Relaxed surfaces of SbTe2 (P3m1)

Miller indices refer to the conventional cell with roughly a = 4.3 Å, c = 37.8 Å. A slab's termination, or an adsorbate's site, needn't be the most stable one. Unless it was free, the lattice is the bulk crystal's, which may come from another functional.

A (0001) slab (6 Sb and 12 Te atoms), relaxed in r2SCAN+D4 with the first 12 atoms held:
18
Lattice="4.2719 0 0 -2.136 3.6996 0 0 0 49.0794" pbc="T T F"
Sb 2.136 1.233 12.82
Te 0 2.466 14.525
Te 0 0 17.443
Te 2.136 1.233 19.238
Te 0 2.466 21.025
Te 2.136 1.233 24.052
Sb 0 0 25.753
Te 0 2.466 27.796
Sb 0 0 29.829
Te 2.136 1.233 31.532
Te 0 2.466 34.564
Sb 0 0 36.266
Te 2.136 1.233 7.148
Sb 0 2.466 8.843
Te 0 0 10.832
Te 2.136 1.233 38.246
Sb 0 2.466 40.237
Te 0 0 41.93

A (11-22) slab (36 Sb and 72 Te atoms), relaxed in r2SCAN+D4 with the first 40 atoms held:
108
Lattice="7.3992 0 0 0 38.0892 0 0 0 26.7955" pbc="T T F"
Te 6.166 1.311 11.166
Sb 2.466 20.328 11.162
Sb 3.7 3.331 11.394
Te 0 22.3 11.385
Te 1.233 5.023 11.585
Sb 4.933 24.278 11.608
Te 2.466 25.973 11.8
Te 6.166 8.036 11.925
Sb 3.7 9.727 12.115
Te 0 28.872 12.127
Te 1.233 11.701 12.338
Te 4.933 30.656 12.328
Te 2.466 32.432 12.529
Sb 6.166 13.673 12.561
Te 3.7 15.365 12.752
Te 4.933 35.44 12.868
Te 1.233 18.395 13.094
Sb 0 37.13 13.059
Te 2.466 1.071 13.288
Sb 6.166 20.089 13.285
Sb 0 3.091 13.516
Te 3.7 22.06 13.507
Te 4.933 4.784 13.707
Sb 1.233 24.039 13.731
Te 6.166 25.733 13.922
Te 2.466 7.796 14.047
Sb 0 9.487 14.238
Te 3.7 28.633 14.249
Te 4.933 11.462 14.461
Te 1.233 30.416 14.451
Sb 2.466 13.433 14.683
Te 6.166 32.192 14.651
Te 0 15.125 14.874
Te 1.233 35.2 14.991
Te 4.933 18.155 15.216
Sb 3.7 36.891 15.181
Te 6.166 0.832 15.411
Sb 2.466 19.849 15.407
Sb 3.7 2.852 15.639
Te 0 21.82 15.63
Te 0.147 22.876 7.136
Te 1.707 30.149 7.248
Sb 3.656 4.142 7.407
Te 1.259 5.578 7.359
Te 5.92 31.321 7.381
Te 6.35 8.685 7.577
Sb 4.904 24.89 7.585
Te 2.404 26.366 7.557
Te 4.277 29.091 7.742
Sb 4.014 10.221 7.877
Te 1.208 12.247 7.975
Sb 5.798 14.265 8.364
Te 3.474 15.839 8.479
Te 4.885 36.195 8.571
Te 2.645 1.932 8.784
Te 1.476 19.088 8.835
Sb 6.675 20.906 8.869
Sb 7.104 37.779 8.985
Te 3.805 22.779 9.1
Sb 0.141 3.748 9.256
Sb 1.302 24.512 9.369
Te 4.969 5.413 9.648
Te 2.624 8.441 9.627
Sb 0.205 10.16 9.712
Te 6.149 26.265 9.79
Te 3.445 33.286 9.791
Te 6.303 32.364 9.908
Te 4.914 12.013 9.983
Te 1.735 30.915 9.979
Sb 2.214 13.888 10.151
Te 7.206 15.585 10.469
Te 1.134 35.838 10.635
Sb 3.713 37.333 11.003
Te 4.916 18.696 11.131
Te 1.274 4.497 15.651
Sb 4.916 23.895 15.785
Te 2.4 25.46 16.143
Te 6.371 7.571 16.327
Sb 3.961 9.269 16.65
Te 1.27 11.139 16.815
Te 5.478 30.108 16.828
Te 4.788 34.934 17.047
Sb 5.974 12.997 17.082
Te 3.56 14.712 17.175
Te 1.278 17.742 17.175
Te 2.577 31.504 17.261
Sb 6.087 19.399 17.533
Te 7.185 32.422 17.522
Sb 0.005 36.657 17.523
Te 2.492 0.316 17.681
Sb 0.991 23.52 17.771
Sb 6.882 2.333 17.866
Te 4.703 4.109 17.977
Te 3.691 21.261 17.981
Te 6.104 25.057 18.164
Te 2.701 7.317 18.324
Sb 0.371 8.894 18.433
Te 4.976 10.903 18.822
Te 0.676 27.812 18.754
Sb 2.167 12.931 18.923
Te 7.229 14.461 19.221
Sb 3.614 36.369 19.238
Te 5.486 28.73 19.302
Sb 2.586 19.078 19.369
Te 1.135 34.843 19.369
Te 4.95 17.594 19.45
Te 2.261 29.945 19.513
Te 6.162 0.284 19.627

A (21-31) slab (48 Sb and 96 Te atoms), relaxed in r2SCAN+D4 with the first 56 atoms held:
144
Lattice="11.3025 0 0 4.0366 37.8747 0 0 0 26.1988" pbc="T T F"
Te 4.037 5.585 11.028
Te 10.495 29.363 10.974
Sb 12.917 20.753 11.122
Te 4.037 12.301 11.277
Te 12.917 26.429 11.332
Sb 10.495 37.668 11.281
Sb 6.459 3.866 11.431
Te 4.037 19.032 11.525
Te 12.917 32.925 11.572
Sb 6.459 10.298 11.669
Sb 4.037 24.709 11.735
Te 8.881 1.817 11.822
Te 6.459 15.968 11.878
Te 4.037 31.122 11.972
Te 8.881 8.58 12.072
Te 6.459 22.701 12.127
Te 4.037 35.933 12.15
Sb 8.881 14.249 12.281
Te 11.302 5.534 12.426
Te 6.459 29.311 12.371
Sb 8.881 20.701 12.52
Te 11.302 12.249 12.674
Te 8.881 26.378 12.729
Sb 6.459 37.616 12.678
Sb 2.422 3.814 12.829
Te 11.302 18.981 12.923
Te 8.881 32.874 12.969
Sb 2.422 10.246 13.066
Sb 11.302 24.657 13.132
Te 4.844 1.766 13.219
Te 2.422 15.916 13.276
Te 11.302 31.07 13.369
Te 4.844 8.529 13.469
Te 2.422 22.65 13.525
Te 11.302 35.881 13.547
Sb 4.844 14.198 13.679
Te 7.266 5.482 13.823
Te 13.724 29.259 13.769
Sb 4.844 20.65 13.917
Te 7.266 12.198 14.071
Te 4.844 26.326 14.127
Sb 13.724 37.564 14.076
Sb 9.688 3.763 14.226
Te 7.266 18.929 14.32
Te 4.844 32.822 14.367
Sb 9.688 10.195 14.464
Sb 7.266 24.605 14.53
Te 0.807 1.714 14.617
Te 9.688 15.865 14.673
Te 7.266 31.019 14.767
Te 12.11 8.477 14.867
Te 9.688 22.598 14.922
Te 7.266 35.83 14.944
Sb 12.11 14.146 15.076
Te 3.229 5.43 15.221
Te 9.688 29.208 15.166
Te 13.547 26.678 7.134
Te 13.31 33.506 7.28
Te 7.136 16.269 7.717
Sb 4.574 25.098 7.659
Te 4.741 30.399 7.675
Te 7.285 23.015 7.872
Te 4.05 35.138 7.965
Sb 9.45 14.632 8.212
Te 7.196 29.417 8.206
Te 0.716 5.741 8.331
Te 12.142 12.561 8.43
Sb 9.844 20.881 8.54
Te 9.6 26.686 8.479
Sb 3.634 0.291 8.644
Sb 3.024 4.183 8.733
Te 12.26 19.384 8.749
Te 9.576 33.018 8.745
Te 5.855 1.87 8.912
Sb 11.976 25.179 8.875
Te 3.14 16.224 9.036
Te 3.257 22.993 8.994
Sb 3.417 10.509 9.125
Te 5.798 8.936 9.297
Te 11.855 31.571 9.287
Sb 5.523 14.75 9.412
Te 11.789 35.856 9.43
Te 8.101 12.539 9.537
Te 7.988 5.629 9.607
Sb 5.749 21.387 9.639
Te 3.131 29.339 9.629
Sb 14.212 37.133 9.637
Te 1.684 1.96 9.921
Te 5.576 26.54 9.94
Sb 10.326 4.196 10.02
Te 8.116 19.246 10.145
Sb 8.035 24.874 10.057
Sb 10.592 10.945 10.179
Te 5.656 32.967 10.267
Te 10.448 16.087 10.471
Sb 1.613 14.422 10.645
Te 10.426 22.695 10.647
Te 7.891 31.219 10.574
Te 1.695 8.827 10.673
Te 8.001 36.102 10.682
Sb 12.108 20.492 15.55
Te 12.051 26.089 15.517
Sb 9.577 37.419 15.505
Sb 5.517 3.766 15.646
Te 3.299 12.167 15.55
Te 3.275 18.817 15.731
Te 12.181 32.784 15.778
Sb 3.126 23.972 16.007
Sb 5.67 10.029 16.123
Te 5.611 15.636 16.073
Te 8.076 1.654 16.329
Te 8.143 8.354 16.274
Te 3.319 30.392 16.257
Te 14.472 35.839 16.353
Te 5.768 29.037 16.524
Te 10.45 5.274 16.623
Sb 7.965 13.517 16.559
Te 5.629 22.353 16.65
Sb 8.197 20.143 16.785
Te 7.94 25.971 16.894
Sb 5.651 37.801 16.925
Sb 1.573 3.344 17.081
Sb 10.321 24.389 17.063
Te 8.085 32.698 17.109
Te 10.479 11.884 17.19
Te 10.587 18.671 17.155
Te 10.438 31.173 17.193
Sb 1.748 9.695 17.337
Te 3.969 1.6 17.502
Te 12.78 15.498 17.454
Te 4.136 8.209 17.72
Sb 3.875 13.992 17.66
Te 10.407 35.861 17.741
Te 12.898 22.334 17.767
Te 13.043 28.925 17.91
Te 6.387 5.167 18.022
Sb 4.27 20.274 17.984
Sb 12.776 37.336 18.088
Sb 8.753 3.675 18.263
Te 6.454 11.87 18.326
Sb 9.135 9.81 18.538
Te 6.582 18.613 18.471
Te 0.21 1.555 18.866
Te 11.464 8.196 19.065

A (12-32) slab (48 Sb and 96 Te atoms), relaxed in r2SCAN+D4 with the first 61 atoms held:
144
Lattice="11.3025 0 0 3.2293 37.9521 0 0 0 26.7485" pbc="T T F"
Sb 3.229 4.27 11.125
Te 10.495 23.17 11.131
Te 5.651 9.027 11.241
Te 12.917 26.891 11.324
Sb 3.229 0.206 11.426
Te 8.073 12.739 11.434
Te 4.037 31.625 11.441
Te 10.495 16.45 11.628
Te 5.651 2.277 11.74
Sb 12.917 21.226 11.742
Te 8.073 6.037 11.93
Sb 4.037 25.225 11.914
Sb 10.495 10.792 12.046
Te 6.459 29.869 12.038
Sb 1.615 14.787 12.218
Te 8.881 33.477 12.239
Te 4.037 19.56 12.333
Sb 10.495 4.373 12.52
Te 6.459 23.273 12.526
Te 11.302 36.529 12.481
Te 1.615 9.13 12.636
Te 8.881 26.994 12.718
Sb 10.495 0.309 12.82
Te 4.037 12.842 12.829
Te 11.302 31.728 12.836
Te 6.459 16.554 13.022
Te 1.615 2.38 13.135
Sb 8.881 21.329 13.137
Te 4.037 6.14 13.324
Sb 11.302 25.328 13.309
Sb 6.459 10.895 13.44
Te 13.724 29.972 13.433
Sb 8.881 14.89 13.612
Te 4.844 33.58 13.634
Te 11.302 19.663 13.727
Sb 6.459 4.476 13.914
Te 2.422 23.376 13.92
Te 7.266 36.632 13.875
Te 8.881 9.233 14.03
Te 4.844 27.097 14.113
Sb 6.459 0.412 14.215
Te 11.302 12.945 14.223
Te 7.266 31.831 14.23
Te 2.422 16.657 14.417
Te 8.881 2.483 14.529
Sb 4.844 21.432 14.531
Te 11.302 6.244 14.719
Sb 7.266 25.431 14.703
Sb 2.422 10.998 14.835
Te 9.688 30.076 14.827
Sb 4.844 14.993 15.007
Te 12.11 33.683 15.028
Te 7.266 19.766 15.122
Sb 2.422 4.579 15.309
Te 9.688 23.479 15.315
Te 3.229 36.735 15.27
Te 4.844 9.336 15.425
Te 12.11 27.2 15.507
Sb 2.422 0.515 15.609
Te 7.266 13.049 15.618
Te 3.229 31.934 15.625
Te 2.337 26.712 7.169
Te 11.199 16.265 7.466
Te 8.799 5.802 7.823
Sb 4.634 25.13 7.838
Sb 2.19 14.688 8.145
Te 7.307 23.078 8.288
Te 12.032 36.418 8.253
Sb 11.146 4.338 8.384
Te 9.607 26.78 8.442
Te 4.888 12.63 8.612
Te 12.019 33.621 8.599
Sb 0.439 0.402 8.711
Te 7.175 16.351 8.772
Te 12.093 30.361 8.752
Te 2.659 2.069 8.887
Sb 12.008 25.393 9.015
Te 4.76 5.819 9.119
Sb 9.87 21.122 9.188
Sb 9.577 14.956 9.321
Te 3.333 29.558 9.344
Te 3.284 23.234 9.426
Te 5.607 33.362 9.494
Sb 7.375 10.607 9.577
Te 12.25 19.584 9.569
Te 9.808 2.233 9.74
Sb 7.113 4.461 9.673
Te 12.15 12.772 9.724
Te 7.995 36.276 9.778
Te 9.78 9.09 9.931
Te 5.658 26.853 9.912
Te 8.037 32.239 9.949
Sb 10.293 37.777 10.017
Te 3.204 16.404 10.208
Sb 5.773 21.646 10.225
Sb 8.109 25.18 10.26
Sb 3.351 11.2 10.532
Te 0.773 5.954 10.569
Sb 5.666 14.75 10.581
Te 10.404 29.636 10.808
Te 8.149 19.621 10.885
Te 4.007 36.568 10.98
Te 12.982 33.692 11.166
Te 9.621 16.594 15.86
Te 7.244 6.296 16.089
Sb 12.092 21.492 16.179
Sb 3.107 25.048 16.19
Te 4.937 2.648 16.269
Te 8.11 33.808 16.391
Sb 9.677 11.045 16.496
Sb 11.995 14.569 16.525
Te 3.251 19.823 16.542
Te 5.58 30.174 16.498
Te 10.47 36.925 16.671
Sb 9.713 4.389 16.752
Te 7.981 27.137 16.83
Te 0.84 9.374 16.853
Sb 9.691 0.984 17.02
Te 5.611 23.438 17.006
Te 5.525 16.642 17.174
Sb 10.37 25.621 17.173
Te 10.537 31.542 17.179
Te 3.198 12.982 17.328
Te 0.759 2.733 17.413
Sb 8.181 21.26 17.428
Te 3.183 6.301 17.487
Sb 7.886 15.102 17.557
Te 12.996 30.282 17.64
Sb 5.776 10.827 17.734
Te 4.015 33.934 17.716
Sb 5.587 4.927 17.943
Te 10.585 19.859 17.971
Te 6.413 37.156 18.039
Te 12.881 23.587 18.133
Te 6.35 32.393 18.053
Sb 5.573 0.651 18.266
Te 8.18 9.453 18.32
Te 10.473 13.121 18.461
Sb 4.26 21.543 18.602
Te 8.33 2.811 18.779
Sb 1.87 11.079 18.925
Te 8.958 30.29 18.977
Te 6.557 19.944 19.275
Te 4.181 9.534 19.62

A (21-30) slab (48 Sb and 96 Te atoms), relaxed in r2SCAN+D4 with the first 54 atoms held:
144
Lattice="11.3025 0 0 0 37.8489 0 0 0 26.3987" pbc="T T F"
Sb 10.495 -0.001 11.335
Sb 10.495 4.075 11.335
Sb 10.495 10.512 11.335
Te 10.495 16.185 11.335
Te 10.495 22.923 11.335
Te 10.495 29.538 11.335
Te 1.615 2.042 11.801
Te 1.615 8.81 11.801
Sb 1.615 14.483 11.801
Sb 1.615 20.939 11.801
Te 1.615 26.62 11.801
Te 1.615 33.12 11.801
Te 4.037 5.778 12.267
Te 4.037 12.499 12.267
Te 4.037 19.235 12.267
Sb 4.037 24.915 12.267
Te 4.037 31.333 12.267
Te 4.037 36.147 12.267
Sb 6.459 -0.001 12.733
Sb 6.459 4.075 12.733
Sb 6.459 10.512 12.733
Te 6.459 16.185 12.733
Te 6.459 22.923 12.733
Te 6.459 29.538 12.733
Te 8.881 2.042 13.199
Te 8.881 8.81 13.199
Sb 8.881 14.483 13.199
Sb 8.881 20.939 13.199
Te 8.881 26.62 13.199
Te 8.881 33.12 13.199
Te 0 5.778 13.665
Te 0 12.499 13.665
Te 0 19.235 13.665
Sb 0 24.915 13.665
Te 0 31.333 13.665
Te 0 36.147 13.665
Sb 2.422 -0.001 14.132
Sb 2.422 4.075 14.132
Sb 2.422 10.512 14.132
Te 2.422 16.185 14.132
Te 2.422 22.923 14.132
Te 2.422 29.538 14.132
Te 4.844 2.042 14.598
Te 4.844 8.81 14.598
Sb 4.844 14.483 14.598
Sb 4.844 20.939 14.598
Te 4.844 26.62 14.598
Te 4.844 33.12 14.598
Te 7.266 5.778 15.064
Te 7.266 12.499 15.064
Te 7.266 19.235 15.064
Sb 7.266 24.915 15.064
Te 7.266 31.333 15.064
Te 7.266 36.147 15.064
Te 11.155 16.351 7.177
Te 2.318 26.713 7.615
Sb 2.161 14.737 7.721
Te 4.853 12.654 8.005
Te 4.784 5.825 8.145
Te 5.019 30.285 8.051
Te 4.788 36.355 8.064
Sb 4.633 25.116 8.195
Te 4.873 33.544 8.212
Te 7.15 16.345 8.497
Te 7.313 23.043 8.493
Sb 7.726 0.361 8.622
Sb 7.146 4.323 8.607
Te 7.516 29.349 8.65
Sb 7.416 10.557 8.754
Te 9.929 2.046 8.939
Sb 9.545 14.893 8.923
Te 9.641 26.677 8.885
Te 9.819 9.036 9.03
Te 9.739 33.205 9.048
Te 0.826 12.704 9.142
Sb 9.876 21.032 9.261
Sb 0.739 25.249 9.384
Te 0.895 32.097 9.363
Te 0.748 5.797 9.464
Te 0.955 19.466 9.509
Te 3.277 23.069 9.589
Te 0.741 36.101 9.562
Te 5.781 2.113 9.745
Sb 3.33 11.099 9.824
Sb 3.085 4.372 9.889
Te 3.181 16.275 9.924
Sb 3.038 37.585 9.913
Te 3.239 29.485 9.989
Sb 5.633 14.596 10.156
Sb 5.754 21.487 10.315
Te 5.683 8.98 10.396
Te 5.618 26.647 10.415
Sb 8.08 24.991 10.609
Te 8.01 12.45 10.794
Te 5.756 33.373 10.803
Te 8.044 36.286 10.783
Te 8.023 5.783 10.915
Te 8.162 19.403 10.875
Te 8.297 31.26 10.876
Sb 9.568 4.142 15.549
Te 9.617 16.012 15.534
Te 9.755 22.964 15.621
Sb 9.597 37.744 15.555
Sb 9.686 10.422 15.786
Te 9.678 29.557 15.814
Te 0.89 33.191 15.931
Te 0.857 8.761 16.014
Te 0.777 26.461 16.001
Sb 0.704 13.934 16.084
Sb 0.822 20.845 16.249
Te 0.829 2.057 16.325
Te 3.172 5.68 16.478
Te 3.274 19.15 16.476
Te 3.175 36.218 16.473
Sb 3.126 24.347 16.556
Te 3.289 30.815 16.596
Te 3.207 12.332 16.791
Te 5.521 15.964 16.885
Te 5.724 29.494 16.947
Sb 5.639 0.367 16.973
Sb 5.61 3.749 17.001
Sb 5.767 10.13 17.017
Sb 7.879 14.394 17.137
Te 5.629 22.708 17.246
Te 8.046 33.205 17.283
Te 8.154 8.652 17.446
Te 7.936 26.364 17.374
Te 8 2.048 17.496
Sb 8.211 20.519 17.481
Te 10.422 31.698 17.492
Sb 10.353 24.855 17.649
Te 10.408 5.622 17.88
Te 10.468 12.353 17.909
Te 10.61 19.071 17.901
Te 10.408 36.292 17.868
Sb 1.481 4.158 18.188
Sb 1.847 10.315 18.213
Sb 1.48 37.773 18.157
Te 1.692 29.47 18.313
Te 1.615 22.764 18.392
Sb 4.287 20.686 18.676
Te 4.17 8.716 18.806
Te 4.254 2.045 18.876
Te 6.596 19.05 19.215
